Relaxed surfaces of Pd3S4 (R-3m)

Miller indices refer to the conventional cell with roughly a = 3.5 Å, c = 32.6 Å. A slab's termination, or an adsorbate's site, needn't be the most stable one. Unless it was free, the lattice is the bulk crystal's, which may come from another functional.

A (0001) slab (3 Pd and 4 S atoms), relaxed in r2SCAN with the first 3 atoms held:
7
Lattice="3.5788 0 0 -1.7894 3.0993 0 0 0 22.8437" pbc="T T F"
S 1.789 1.033 9.568
S 0 0 11.939
Pd 0 2.066 12.975
S 0 0 7.125
Pd 0 2.066 8.35
Pd 1.789 1.033 14.703
S 0 0 15.728

A (0001) slab (3 Pd and 4 S atoms), relaxed in r2SCAN with the first 3 atoms held:
7
Lattice="3.5788 0 0 -1.7894 3.0993 0 0 0 22.8437" pbc="T T F"
S 0 0 5.875
Pd 0 2.066 7.1
S 1.789 1.033 8.318
S 0 0 10.858
Pd 0 2.066 11.907
Pd 1.789 1.033 13.637
S 0 0 14.663

A (0001) slab with O2H added as an adsorbate (1 H, 2 O, 9 Pd and 12 S atoms), relaxed in r2SCAN with the first 9 atoms held:
24
Lattice="0 6.1987 0 -5.3682 3.0993 0 0 0 22.8437" pbc="T T F"
S 0 0 5.875
S -1.789 3.099 5.875
S -3.579 6.199 5.875
Pd -3.579 2.066 7.1
Pd 0 2.066 7.1
Pd -1.789 5.166 7.1
S -1.789 1.033 8.318
S -3.579 4.132 8.318
S 0 4.132 8.318
S -0.011 0.006 10.866
S -1.796 3.108 10.902
S -3.578 6.217 10.899
Pd -3.594 2.085 11.935
Pd -5.367 5.17 11.912
Pd -1.794 5.178 11.937
Pd -1.826 1.075 13.617
Pd -0.004 4.075 13.631
Pd -3.551 4.175 13.642
S -0.01 6.188 14.492
S -1.813 3.11 14.734
S -3.562 6.219 14.729
O -0.08 6.005 16.157
O -0.031 1.097 16.809
H -0.967 1.364 16.78

A (0001) slab with O2H added as an adsorbate (1 H, 2 O, 9 Pd and 12 S atoms), relaxed in r2SCAN with the first 12 atoms held:
24
Lattice="0 6.1987 0 -5.3682 3.0993 0 0 0 22.8437" pbc="T T F"
S 0 0 5.866
S -1.789 3.099 5.866
S -3.579 6.199 5.866
Pd -1.789 1.033 6.891
Pd -3.579 4.132 6.891
Pd 0 4.132 6.891
Pd -3.579 2.066 8.619
Pd 0 2.066 8.619
Pd -1.789 5.166 8.619
S 0 0 9.654
S -1.789 3.099 9.654
S -3.579 6.199 9.654
S -1.775 7.208 12.04
S -3.58 4.106 12.061
S -5.364 7.24 12.053
Pd -0.006 2.092 13.295
Pd -1.824 5.131 13.307
Pd -3.538 8.222 13.315
S -0.002 0.002 14.414
S -1.772 3.079 14.553
S -3.585 6.187 14.555
O -0.253 6.187 16.056
O -4.49 3.712 16.724
H -4.737 4.652 16.672

A (0001) slab (9 Pd and 12 S atoms), relaxed in r2SCAN with the first 9 atoms held:
21
Lattice="0 6.1987 0 -5.3682 3.0993 0 0 0 22.8437" pbc="T T F"
S 0 0 5.875
S -1.789 3.099 5.875
S -3.579 6.199 5.875
Pd -3.579 2.066 7.1
Pd 0 2.066 7.1
Pd -1.789 5.166 7.1
S -1.789 1.033 8.318
S -3.579 4.132 8.318
S 0 4.132 8.318
S -0.004 0.006 10.822
S -1.792 3.104 10.845
S -3.581 6.204 10.844
Pd -3.59 2.076 11.888
Pd -0.002 2.064 11.886
Pd -1.786 5.175 11.889
Pd -1.799 1.044 13.606
Pd -3.577 4.143 13.609
Pd -0.004 4.127 13.609
S -0.005 0.003 14.617
S -1.796 3.105 14.641
S -3.579 6.206 14.641
